Relaxed structures: VPd2Cu

In VPd2Cu, one V atom in 8 was replaced by Cr, Mn or Nb. All runs used one cell of 32 atoms, in which the atoms and the lattice relaxed.

VPd2Cu (Fmmm), spin-polarized, relaxed in PBEsol:
{"group": "Fmmm", "cell": {"a": 5.368, "b": 5.373, "c": 7.394}, "sites": [["Cu", "4b", 0, 0, 0.5], ["Pd", "8f", 0.25, 0.25, 0.25], ["V", "4a", 0, 0, 0]]}

Cr substituting for V in VPd2Cu (Fmmm), 1 in 8, spin-polarized, relaxed in r2SCAN:
{"group": "Fmmm", "cell": {"a": 10.905, "b": 10.922, "c": 14.831}, "sites": [["Cr", "4a", 0, 0, 0], ["Cu", "8f", 0.25, 0.25, 0.25], ["Cu", "8g", 0.2495, 0, 0.5], ["Cu", "8h", 0, 0.2494, 0.5], ["Cu", "8i", 0, 0, 0.2501], ["Pd", "32p", 0.125, 0.1248, 0.3749], ["Pd", "32p", 0.1252, 0.1253, 0.1263], ["V", "4b", 0, 0, 0.5], ["V", "8c", 0, 0.25, 0.25], ["V", "8d", 0.25, 0, 0.25], ["V", "8e", 0.25, 0.25, 0]]}

Cr substituting for V in VPd2Cu (Fmmm), 1 in 8, spin-polarized, relaxed in PBEsol:
{"group": "Fmmm", "cell": {"a": 10.753, "b": 10.76, "c": 14.753}, "sites": [["Cr", "4a", 0, 0, 0], ["Cu", "8f", 0.25, 0.25, 0.25], ["Cu", "8g", 0.2491, 0, 0.5], ["Cu", "8h", 0, 0.2491, 0.5], ["Cu", "8i", 0, 0, 0.25], ["Pd", "32p", 0.1249, 0.1249, 0.3751], ["Pd", "32p", 0.1252, 0.1253, 0.1259], ["V", "4b", 0, 0, 0.5], ["V", "8c", 0, 0.25, 0.25], ["V", "8d", 0.25, 0, 0.25], ["V", "8e", 0.25, 0.25, 0]]}

Mn substituting for V in VPd2Cu (Fmmm), 1 in 8, spin-polarized, relaxed in r2SCAN:
{"group": "Fmmm", "cell": {"a": 10.934, "b": 10.937, "c": 14.784}, "sites": [["Cu", "8f", 0.25, 0.25, 0.25], ["Cu", "8g", 0.2485, 0, 0.5], ["Cu", "8h", 0, 0.2488, 0.5], ["Cu", "8i", 0, 0, 0.2498], ["Mn", "4a", 0, 0, 0], ["Pd", "32p", 0.125, 0.1247, 0.3749], ["Pd", "32p", 0.1257, 0.1254, 0.1259], ["V", "4b", 0, 0, 0.5], ["V", "8c", 0, 0.25, 0.25], ["V", "8d", 0.25, 0, 0.25], ["V", "8e", 0.25, 0.25, 0]]}

Mn substituting for V in VPd2Cu (Fmmm), 1 in 8, spin-polarized, relaxed in PBEsol:
{"group": "Fmmm", "cell": {"a": 10.773, "b": 10.775, "c": 14.71}, "sites": [["Cu", "8f", 0.25, 0.25, 0.25], ["Cu", "8g", 0.249, 0, 0.5], ["Cu", "8h", 0, 0.2487, 0.5], ["Cu", "8i", 0, 0, 0.2497], ["Mn", "4a", 0, 0, 0], ["Pd", "32p", 0.1248, 0.1248, 0.3751], ["Pd", "32p", 0.1256, 0.1257, 0.1262], ["V", "4b", 0, 0, 0.5], ["V", "8c", 0, 0.25, 0.25], ["V", "8d", 0.25, 0, 0.25], ["V", "8e", 0.25, 0.25, 0]]}

Nb substituting for V in VPd2Cu (Fmmm), 1 in 8, spin-polarized, relaxed in r2SCAN:
{"group": "Fmmm", "cell": {"a": 10.892, "b": 10.901, "c": 14.985}, "sites": [["Cu", "8f", 0.25, 0.25, 0.25], ["Cu", "8g", 0.2478, 0, 0.5], ["Cu", "8h", 0, 0.2481, 0.5], ["Cu", "8i", 0, 0, 0.2498], ["Nb", "4a", 0, 0, 0], ["Pd", "32p", 0.1249, 0.1249, 0.3748], ["Pd", "32p", 0.1262, 0.1258, 0.125], ["V", "4b", 0, 0, 0.5], ["V", "8c", 0, 0.25, 0.25], ["V", "8d", 0.25, 0, 0.25], ["V", "8e", 0.25, 0.25, 0]]}

Nb substituting for V in VPd2Cu (Fmmm), 1 in 8, spin-polarized, relaxed in PBEsol:
{"group": "Fmmm", "cell": {"a": 10.762, "b": 10.769, "c": 14.88}, "sites": [["Cu", "8f", 0.25, 0.25, 0.25], ["Cu", "8g", 0.2477, 0, 0.5], ["Cu", "8h", 0, 0.2477, 0.5], ["Cu", "8i", 0, 0, 0.2498], ["Nb", "4a", 0, 0, 0], ["Pd", "32p", 0.1248, 0.1248, 0.3745], ["Pd", "32p", 0.1263, 0.1262, 0.126], ["V", "4b", 0, 0, 0.5], ["V", "8c", 0, 0.25, 0.25], ["V", "8d", 0.25, 0, 0.25], ["V", "8e", 0.25, 0.25, 0]]}
